Relaxed structures: Pmc21 AlGaN2(110) [wurtzite (10-10)] on C2/c Nb2O5(001)

2 cells of AlGaN2(110) on 2 of Nb2O5(001), with [001] along [010]; the film is strained by +1.7% and −4.3% in the plane and +0.8% along its normal. The learned potential PET-MAD placed the film on the substrate, for up to three pairs of terminations. DFT then relaxed up to 6 Å on each side of the interface, with the rest of the substrate held and the rest of the film rigid, and the same atoms of each slab alone.

The interface (28 Al, 28 Ga, 56 N, 28 Nb and 70 O atoms), relaxed in r2SCAN+rVV10:
210
Lattice="4.868 0 0 0 12.77 0 0 0 51.2" pbc="T T F"
O 4.671 0.32 6.547
O 2.237 6.705 6.547
O 2.279 1.423 7.495
O 4.713 7.808 7.495
O 0.837 4.542 7.701
O 3.271 10.927 7.701
Nb 3.737 0.073 7.943
Nb 1.303 6.458 7.943
Nb 1.222 2.748 8.291
Nb 3.656 9.133 8.291
O 4.513 1.913 8.848
O 2.079 8.298 8.848
O 2.74 5.799 9.252
O 0.306 12.184 9.252
O 2.129 3 9.792
O 4.563 9.386 9.792
O 2.753 0.402 10.201
O 0.319 6.787 10.201
O 4.367 3.965 10.784
Nb 3.683 5.736 10.812
O 1.933 10.35 10.784
Nb 1.25 12.121 10.812
Nb 3.684 2.138 10.879
Nb 1.25 8.523 10.879
O 0.351 1.166 11.508
O 2.785 7.551 11.508
O 2.153 5.054 12.017
O 4.587 11.439 12.017
O 2.71 2.166 12.376
O 0.276 8.551 12.376
O 4.516 6.043 12.887
O 2.082 12.428 12.887
Nb 1.175 1.456 13.543
O 0.486 3.24 13.539
Nb 1.175 5.024 13.535
Nb 3.609 7.841 13.543
O 2.92 9.625 13.539
Nb 3.609 11.409 13.535
O 4.516 0.438 14.191
O 2.082 6.823 14.191
O 2.71 4.315 14.701
O 0.276 10.7 14.701
O 2.158 1.446 15.054
O 4.592 7.831 15.054
O 0.352 5.323 15.564
O 2.786 11.708 15.564
Nb 3.693 0.736 16.22
O 4.382 2.52 16.216
Nb 3.693 4.304 16.212
Nb 1.259 7.121 16.22
O 1.948 8.905 16.216
Nb 1.259 10.689 16.212
O 2.786 6.103 16.868
O 0.352 12.488 16.868
O 2.158 3.595 17.378
O 4.592 9.98 17.378
O 2.71 0.726 17.731
O 0.276 7.111 17.731
O 4.516 4.603 18.241
O 2.082 10.988 18.241
Nb 1.175 0.016 18.897
O 0.486 1.8 18.893
Nb 1.175 3.584 18.889
Nb 3.609 6.401 18.897
O 2.92 8.185 18.893
Nb 3.609 9.969 18.889
O 2.082 5.382 19.546
O 4.516 11.768 19.546
O 0.323 9.261 19.987
O 2.688 2.805 20.059
O 2.165 0.008 20.409
O 4.595 6.371 20.403
O 2.817 10.267 20.897
O 0.303 3.851 20.999
O 2 7.464 21.511
Nb 1.301 9.25 21.496
Nb 3.527 2.98 21.614
Nb 1.274 5.691 21.578
Nb 3.728 12.113 21.601
O 4.284 1.141 21.787
O 2.817 4.709 22.093
O 0.347 11.01 22.21
O 4.586 8.39 22.517
O 2.101 2.343 23.001
O 2.682 11.974 23.076
O 0.562 5.768 23.222
O 2.084 9.36 23.581
Nb 3.774 8.616 24.079
Nb 1.237 11.286 24.33
O 0.461 0.261 24.379
Nb 1.124 2.029 24.544
O 4.77 3.548 24.566
O 4.71 10.028 24.796
O 4.015 6.972 24.963
Nb 0.261 5.316 25.192
O 2.046 5.261 25.562
O 2.512 2.034 25.652
O 2.382 11.229 25.664
N 0.005 1.986 27.199
N 4.761 5.268 27.178
Al 3.054 2.005 27.336
Ga 2.849 5.218 27.33
N 0.026 11.65 27.33
N 4.769 8.389 27.363
Ga 3.055 11.606 27.407
Al 3.021 8.423 27.643
Al 0.536 0.444 28.118
Ga 0.496 3.525 28.141
Ga 0.487 10.036 28.15
N 2.401 0.474 28.168
N 2.426 3.596 28.2
N 2.305 6.818 28.188
Al 0.444 6.861 28.181
N 2.406 9.994 28.288
Ga 2.957 0.446 30.02
N 0.014 0.486 29.996
Al 2.935 3.621 30.031
N 4.8 3.602 30.011
N 4.843 6.829 30.013
Ga 2.919 6.8 30.078
Al 2.94 10.034 30.09
N 4.796 9.986 30.075
Al 0.502 2.032 30.923
N 2.367 2.073 30.907
Ga 0.484 5.204 30.943
Al 0.485 8.428 30.927
N 2.353 8.437 30.912
Ga 0.49 11.623 30.931
N 2.416 5.178 30.961
N 2.424 11.603 30.969
N 4.858 2.063 32.745
N 4.858 8.448 32.745
Ga 2.927 2.039 32.758
Al 2.927 5.231 32.777
N 4.79 5.203 32.799
Ga 2.927 8.424 32.758
Al 2.927 11.617 32.777
N 4.79 11.588 32.799
N 2.356 3.661 33.648
N 2.356 10.046 33.648
Ga 0.494 0.441 33.688
N 2.425 0.417 33.702
Al 0.494 3.633 33.67
Ga 0.494 6.826 33.688
N 2.425 6.802 33.702
Al 0.494 10.018 33.67
Al 2.927 0.445 35.517
N 4.79 0.417 35.539
Ga 2.927 3.638 35.498
N 4.858 3.662 35.485
Al 2.927 6.83 35.517
N 4.79 6.802 35.539
Ga 2.927 10.023 35.498
N 4.858 10.047 35.485
Ga 0.494 2.04 36.429
N 2.425 2.016 36.442
Al 0.494 5.232 36.411
N 2.356 5.26 36.389
Ga 0.494 8.425 36.429
N 2.425 8.402 36.442
Al 0.494 11.617 36.411
N 2.356 11.645 36.389
Ga 2.927 5.237 38.239
N 4.858 5.261 38.226
Ga 2.927 11.622 38.239
N 4.858 11.646 38.226
Al 2.927 2.044 38.257
N 4.79 2.016 38.28
Al 2.927 8.429 38.257
N 4.79 8.401 38.28
N 2.356 0.474 39.129
N 2.356 6.859 39.129
Al 0.494 0.446 39.151
Ga 0.494 3.639 39.169
N 2.425 3.615 39.182
Al 0.494 6.831 39.151
Ga 0.494 10.024 39.169
N 2.425 10 39.182
Ga 2.91 0.453 40.994
N 4.847 0.474 40.97
Al 2.92 3.635 41.002
N 4.788 3.608 41.014
Ga 2.91 6.838 40.994
N 4.847 6.859 40.97
Al 2.92 10.02 41.002
N 4.788 9.993 41.014
Al 0.503 2.045 41.853
N 2.361 2.076 41.874
Ga 0.507 5.23 41.853
N 2.427 5.205 41.917
Al 0.503 8.43 41.853
N 2.361 8.461 41.874
Ga 0.507 11.615 41.853
N 2.427 11.59 41.917
N 4.827 2.071 43.697
N 4.827 8.456 43.697
Ga 2.902 2.061 43.806
Al 2.915 5.222 43.798
N 4.777 5.203 43.754
Ga 2.902 8.446 43.806
Al 2.915 11.607 43.798
N 4.777 11.588 43.754
Ga 0.628 0.441 44.381
Al 0.617 3.639 44.381
Ga 0.628 6.826 44.381
Al 0.617 10.024 44.381
N 2.424 0.416 44.607
N 2.364 3.677 44.617
N 2.424 6.801 44.607
N 2.364 10.062 44.617

The strained slab of Pmc21 AlGaN2(110) [wurtzite (10-10)] alone (28 Al, 28 Ga and 56 N atoms), relaxed in r2SCAN+rVV10:
112
Lattice="4.868 0 0 0 12.77 0 0 0 30.72" pbc="T T F"
N 4.758 2.005 6.703
N 4.822 5.264 6.719
N 4.758 8.39 6.703
N 4.822 11.649 6.719
Al 3.012 2.041 6.937
Ga 3.024 5.24 6.922
Al 3.012 8.426 6.937
Ga 3.024 11.625 6.922
Al 0.444 0.459 7.518
Ga 0.434 3.62 7.512
Al 0.444 6.844 7.518
Ga 0.434 10.005 7.512
N 2.304 0.476 7.57
N 2.36 3.612 7.627
N 2.304 6.861 7.57
N 2.359 9.997 7.627
N 4.827 0.479 9.406
N 4.759 3.606 9.449
N 4.827 6.864 9.406
N 4.759 9.991 9.449
Ga 2.909 0.45 9.463
Al 2.904 3.641 9.468
Ga 2.909 6.835 9.463
Al 2.904 10.026 9.468
Al 0.453 2.048 10.318
N 2.32 2.074 10.308
Ga 0.447 5.23 10.326
Al 0.453 8.433 10.318
N 2.32 8.459 10.308
Ga 0.447 11.615 10.326
N 2.382 5.209 10.357
N 2.382 11.594 10.357
N 4.826 2.071 12.141
N 4.826 8.456 12.141
Ga 2.895 2.047 12.154
Al 2.895 5.239 12.173
N 4.758 5.211 12.195
Ga 2.895 8.432 12.154
Al 2.895 11.624 12.173
N 4.758 11.596 12.195
N 2.324 3.669 13.044
N 2.324 10.054 13.044
Ga 0.462 0.449 13.085
N 2.393 0.425 13.098
Al 0.462 3.641 13.067
Ga 0.462 6.834 13.085
N 2.393 6.81 13.098
Al 0.462 10.026 13.067
N 4.758 0.424 14.935
Al 2.895 0.453 14.913
Ga 2.895 3.646 14.895
N 4.826 3.67 14.882
Al 2.895 6.838 14.913
N 4.758 6.809 14.935
Ga 2.895 10.031 14.895
N 4.826 10.055 14.882
Ga 0.462 2.048 15.825
N 2.393 2.024 15.838
Al 0.462 5.24 15.807
N 2.324 5.268 15.785
Ga 0.462 8.433 15.825
N 2.393 8.409 15.838
Al 0.462 11.625 15.807
N 2.324 11.653 15.785
Ga 2.895 5.245 17.635
N 4.826 5.269 17.622
Ga 2.895 11.63 17.635
N 4.826 11.654 17.622
N 4.758 2.023 17.676
Al 2.895 2.052 17.654
Al 2.895 8.437 17.654
N 4.758 8.408 17.676
Al 0.462 0.454 18.547
N 2.324 0.481 18.525
Al 0.462 6.839 18.547
N 2.324 6.867 18.525
Ga 0.462 3.647 18.565
N 2.393 3.623 18.578
Ga 0.462 10.032 18.565
N 2.393 10.008 18.578
Ga 2.878 0.46 20.39
N 4.815 0.482 20.366
Al 2.888 3.643 20.398
N 4.756 3.615 20.41
Ga 2.878 6.845 20.39
N 4.815 6.867 20.366
Al 2.888 10.028 20.398
N 4.756 10.001 20.41
Al 0.471 2.053 21.249
Ga 0.475 5.237 21.25
Al 0.471 8.438 21.249
Ga 0.475 11.623 21.25
N 2.329 2.084 21.27
N 2.395 5.213 21.313
N 2.329 8.469 21.27
N 2.395 11.598 21.313
N 4.795 2.079 23.094
N 4.795 8.464 23.094
Ga 2.87 2.069 23.202
Al 2.883 5.23 23.194
N 4.745 5.211 23.151
Ga 2.87 8.454 23.202
Al 2.883 11.615 23.194
N 4.745 11.596 23.151
Ga 0.596 0.449 23.777
Al 0.585 3.647 23.777
Ga 0.596 6.834 23.777
Al 0.585 10.032 23.777
N 2.392 0.423 24.003
N 2.332 3.684 24.013
N 2.392 6.809 24.003
N 2.332 10.069 24.013
